Relaxed surfaces of Ca2Pd6Sb (R-3m)

Miller indices refer to the conventional cell with roughly a = 5.5 Å, c = 39.4 Å. A slab's termination, or an adsorbate's site, needn't be the most stable one. Unless it was free, the lattice is the bulk crystal's, which may come from another functional.

A (0001) slab (4 Ca, 12 Pd and 2 Sb atoms), relaxed in RPBE with the first 9 atoms held:
18
Lattice="5.6251 0 0 -2.8126 4.8715 0 0 0 26.0886" pbc="T T F"
Pd 2.813 1.624 6.172
Sb 0 0 6.267
Ca 0 3.248 6.787
Pd 1.409 0.813 8.482
Pd 4.216 0.813 8.482
Pd 2.813 3.245 8.482
Ca 0 3.248 10.45
Pd 0 0 10.74
Sb 2.813 1.624 10.721
Pd 1.411 0.815 12.93
Pd 4.214 0.815 12.93
Pd 2.813 3.242 12.93
Ca 0 3.248 14.47
Pd 0 0 15.083
Ca 2.813 1.624 16.012
Pd 0 1.645 17.223
Pd -1.388 4.049 17.223
Pd 1.388 4.049 17.223

A (0001) slab (4 Ca, 12 Pd and 2 Sb atoms), relaxed in RPBE with the first 9 atoms held:
18
Lattice="5.6251 0 0 -2.8126 4.8715 0 0 0 26.0886" pbc="T T F"
Pd 0 1.647 6.374
Pd -1.386 4.048 6.374
Pd 1.386 4.048 6.374
Ca 2.813 1.624 7.592
Pd 0 0 8.499
Ca 0 3.248 9.191
Pd 1.408 0.813 10.638
Pd 4.217 0.813 10.638
Pd 2.813 3.245 10.638
Sb 2.813 1.624 12.836
Pd 0 0 12.87
Ca 0 3.248 12.956
Pd 1.412 0.815 15.093
Pd 4.214 0.815 15.093
Pd 2.813 3.242 15.093
Ca 0 3.248 16.71
Sb 0 0 17.298
Pd 2.813 1.624 17.399

A (0001) slab with H added as an adsorbate (12 Ca, 1 H, 36 Pd and 6 Sb atoms), relaxed in RPBE with the first 27 atoms held:
55
Lattice="0 9.743 0 -8.4377 4.8715 0 0 0 26.0886" pbc="T T F"
Pd -2.813 1.624 6.172
Pd -5.625 6.495 6.172
Pd 0 6.495 6.172
Sb 0 0 6.267
Sb -2.813 4.872 6.267
Sb -5.625 9.743 6.267
Ca -5.625 3.248 6.787
Ca 0 3.248 6.787
Ca -2.813 8.119 6.787
Pd -1.409 0.813 8.482
Pd -2.813 3.245 8.482
Pd -7.029 5.685 8.482
Pd -4.221 5.685 8.482
Pd -1.404 5.685 8.482
Pd -5.625 8.116 8.482
Pd 0 8.116 8.482
Pd -7.034 10.556 8.482
Pd -4.216 10.556 8.482
Ca -5.625 3.248 10.45
Ca 0 3.248 10.45
Ca -2.813 8.119 10.45
Pd 0 0 10.74
Sb -2.813 1.624 10.721
Pd -2.813 4.872 10.74
Sb -5.625 6.495 10.721
Sb 0 6.495 10.721
Pd -5.625 9.743 10.74
Pd -1.419 0.819 12.913
Pd -2.813 3.242 12.93
Pd -7.026 5.686 12.93
Pd -4.224 5.686 12.93
Pd -1.393 5.691 12.913
Pd -5.625 8.104 12.913
Pd 0.001 8.114 12.93
Pd -7.036 10.558 12.93
Pd -4.214 10.558 12.93
Ca -5.625 3.248 14.477
Ca 0 3.248 14.472
Ca -2.813 8.119 14.472
Pd -0.02 0.012 15.071
Pd -2.793 4.883 15.071
Pd -5.625 9.72 15.071
Ca -2.829 1.633 16.017
Ca -5.625 6.477 16.017
Ca -8.421 11.376 16.017
Pd -0.025 1.648 17.206
Pd -1.373 4.069 17.206
Pd -2.787 6.519 17.206
Pd -7.039 8.897 17.206
Pd -4.211 8.897 17.206
Pd -1.44 8.941 17.206
Pd -7.048 4.069 17.253
Pd -4.203 4.069 17.253
Pd -5.625 11.348 17.253
H -5.625 3.248 18.022

A (0001) slab with H added as an adsorbate (12 Ca, 1 H, 36 Pd and 6 Sb atoms), relaxed in RPBE with the first 27 atoms held:
55
Lattice="0 9.743 0 -8.4377 4.8715 0 0 0 26.0886" pbc="T T F"
Pd -2.813 1.624 6.172
Pd -5.625 6.495 6.172
Pd 0 6.495 6.172
Sb 0 0 6.267
Sb -2.813 4.872 6.267
Sb -5.625 9.743 6.267
Ca -5.625 3.248 6.787
Ca 0 3.248 6.787
Ca -2.813 8.119 6.787
Pd -1.409 0.813 8.482
Pd -2.813 3.245 8.482
Pd -7.029 5.685 8.482
Pd -4.221 5.685 8.482
Pd -1.404 5.685 8.482
Pd -5.625 8.116 8.482
Pd 0 8.116 8.482
Pd -7.034 10.556 8.482
Pd -4.216 10.556 8.482
Ca -5.625 3.248 10.45
Ca 0 3.248 10.45
Ca -2.813 8.119 10.45
Pd 0 0 10.74
Sb -2.813 1.624 10.721
Pd -2.813 4.872 10.74
Sb -5.625 6.495 10.721
Sb 0 6.495 10.721
Pd -5.625 9.743 10.74
Pd -1.407 0.812 12.941
Pd -2.808 3.239 12.925
Pd -7.031 5.684 12.941
Pd -4.228 5.683 12.925
Pd -1.402 5.692 12.925
Pd -5.63 8.111 12.925
Pd 0 8.118 12.941
Pd -7.036 10.563 12.925
Pd -4.209 10.555 12.925
Ca -5.607 3.237 14.454
Ca 0 3.269 14.454
Ca -2.831 8.109 14.454
Pd 0 0 15.117
Pd -2.813 4.872 15.071
Pd -5.625 9.743 15.071
Ca -2.796 1.614 16.02
Ca -5.641 6.486 16.02
Ca 0 6.514 16.02
Pd -4.225 4.035 17.206
Pd -1.382 4.067 17.206
Pd -2.831 6.513 17.206
Pd -7.056 8.938 17.206
Pd -4.213 8.906 17.206
Pd -5.607 11.385 17.206
Pd 0 1.679 17.276
Pd -6.983 4.032 17.276
Pd -1.454 8.903 17.276
H 0 0 17.968

A (0001) slab with CO added as an adsorbate (1 C, 12 Ca, 1 O, 36 Pd and 6 Sb atoms), relaxed in RPBE with the first 27 atoms held:
56
Lattice="0 9.743 0 -8.4377 4.8715 0 0 0 26.0886" pbc="T T F"
Pd -2.813 1.624 6.172
Pd -5.625 6.495 6.172
Pd 0 6.495 6.172
Sb 0 0 6.267
Sb -2.813 4.872 6.267
Sb -5.625 9.743 6.267
Ca -5.625 3.248 6.787
Ca 0 3.248 6.787
Ca -2.813 8.119 6.787
Pd -1.409 0.813 8.482
Pd -2.813 3.245 8.482
Pd -7.029 5.685 8.482
Pd -4.221 5.685 8.482
Pd -1.404 5.685 8.482
Pd -5.625 8.116 8.482
Pd 0 8.116 8.482
Pd -7.034 10.556 8.482
Pd -4.216 10.556 8.482
Ca -5.625 3.248 10.45
Ca 0 3.248 10.45
Ca -2.813 8.119 10.45
Pd 0 0 10.74
Sb -2.813 1.624 10.721
Pd -2.813 4.872 10.74
Sb -5.625 6.495 10.721
Sb 0 6.495 10.721
Pd -5.625 9.743 10.74
Pd -2.819 3.241 12.934
Pd -7.03 5.683 12.936
Pd -4.234 5.687 12.913
Pd -1.406 5.685 12.936
Pd -5.629 8.112 12.934
Pd -0.005 8.105 12.913
Pd -7.04 10.555 12.934
Pd -4.212 10.559 12.915
Pd -1.416 10.553 12.934
Ca -0.007 3.244 14.454
Ca -2.82 8.115 14.468
Ca -5.632 12.987 14.468
Pd -2.831 4.874 15.088
Pd -5.621 9.746 15.088
Pd -0.007 9.726 15.088
Ca -5.625 6.486 16.009
Ca -0.009 6.501 16.009
Ca -2.83 11.357 16.009
Pd -4.253 4.055 17.219
Pd -2.836 6.51 17.221
Pd -4.205 8.927 17.221
Pd -1.427 8.905 17.219
Pd -5.623 11.382 17.221
Pd -7.03 13.776 17.221
Pd -0.011 1.615 17.315
Pd -1.42 4.056 17.315
Pd -7.038 8.928 17.313
C -0.01 3.243 18.599
O -0.009 3.243 19.79

A (0001) slab with CO added as an adsorbate (1 C, 12 Ca, 1 O, 36 Pd and 6 Sb atoms), relaxed in RPBE with the first 27 atoms held:
56
Lattice="0 9.743 0 -8.4377 4.8715 0 0 0 26.0886" pbc="T T F"
Pd -2.813 1.624 6.172
Pd -5.625 6.495 6.172
Pd 0 6.495 6.172
Sb 0 0 6.267
Sb -2.813 4.872 6.267
Sb -5.625 9.743 6.267
Ca -5.625 3.248 6.787
Ca 0 3.248 6.787
Ca -2.813 8.119 6.787
Pd -1.409 0.813 8.482
Pd -2.813 3.245 8.482
Pd -7.029 5.685 8.482
Pd -4.221 5.685 8.482
Pd -1.404 5.685 8.482
Pd -5.625 8.116 8.482
Pd 0 8.116 8.482
Pd -7.034 10.556 8.482
Pd -4.216 10.556 8.482
Ca -5.625 3.248 10.45
Ca 0 3.248 10.45
Ca -2.813 8.119 10.45
Pd 0 0 10.74
Sb -2.813 1.624 10.721
Pd -2.813 4.872 10.74
Sb -5.625 6.495 10.721
Sb 0 6.495 10.721
Pd -5.625 9.743 10.74
Pd -2.822 3.237 12.919
Pd -7.027 5.697 12.919
Pd -4.223 5.697 12.919
Pd -1.393 5.681 12.919
Pd -1.42 10.552 12.919
Pd -8.429 12.98 12.919
Pd -5.625 8.124 12.963
Pd -7.027 10.553 12.963
Pd -4.223 10.553 12.963
Ca -0.031 3.23 14.427
Ca -5.625 3.283 14.427
Ca -2.782 8.102 14.427
Pd 0 0 15.061
Pd -2.813 4.872 15.061
Pd -5.625 9.743 15.173
Ca -5.625 6.503 16.001
Ca -8.431 11.363 16.001
Ca -2.819 11.363 16.001
Pd -0.008 1.651 17.19
Pd -1.387 4.039 17.19
Pd -7.004 4.053 17.19
Pd -4.246 4.053 17.19
Pd -2.804 6.522 17.19
Pd -1.425 8.91 17.19
Pd -7.069 8.91 17.388
Pd -4.181 8.91 17.388
Pd -5.625 11.41 17.388
C -5.625 9.743 18.609
O -5.625 9.743 19.802

A (0001) slab with CO added as an adsorbate (1 C, 12 Ca, 1 O, 36 Pd and 6 Sb atoms), relaxed in RPBE with the first 27 atoms held:
56
Lattice="0 9.743 0 -8.4377 4.8715 0 0 0 26.0886" pbc="T T F"
Pd 0 1.647 6.374
Pd -7.011 4.048 6.374
Pd -4.239 4.048 6.374
Pd -1.386 4.048 6.374
Pd -2.813 6.519 6.374
Pd -7.052 8.919 6.374
Pd -4.199 8.919 6.374
Pd -1.427 8.919 6.374
Pd -5.625 11.39 6.374
Ca -2.813 1.624 7.592
Ca -5.625 6.495 7.592
Ca 0 6.495 7.592
Pd 0 0 8.499
Pd -2.813 4.872 8.499
Pd -5.625 9.743 8.499
Ca -5.625 3.248 9.191
Ca 0 3.248 9.191
Ca -2.813 8.119 9.191
Pd -1.408 0.813 10.638
Pd -2.813 3.245 10.638
Pd -7.03 5.685 10.638
Pd -4.221 5.685 10.638
Pd -1.404 5.685 10.638
Pd -5.625 8.117 10.638
Pd 0 8.117 10.638
Pd -7.033 10.556 10.638
Pd -4.217 10.556 10.638
Ca -0.088 3.297 12.817
Sb -2.879 11.312 12.821
Sb -8.422 11.451 12.821
Pd -2.904 4.925 12.854
Sb -5.66 6.519 12.901
Pd -5.455 9.757 12.909
Pd -8.37 14.46 12.907
Ca -5.591 3.271 13.013
Ca -2.812 8.079 13.016
Pd -2.822 3.24 14.994
Pd -1.403 5.695 14.992
Pd -1.458 10.523 14.982
Pd -7.027 10.621 14.983
Pd -7.03 5.672 15.154
Pd -4.22 5.686 15.206
Pd -5.614 8.126 15.163
Pd -0.059 8.101 15.292
Pd -4.23 10.614 15.292
Ca -8.344 8.067 16.53
Ca -5.66 3.378 16.787
Ca -2.945 8.085 16.791
Sb -2.639 4.773 17.27
Sb -0.184 9.845 17.316
Sb -5.806 9.858 17.318
Pd -2.396 1.881 17.394
Pd -0.018 6.007 17.393
Pd -5.706 6.52 17.575
C -5.625 6.477 19.482
O -5.584 6.452 20.64
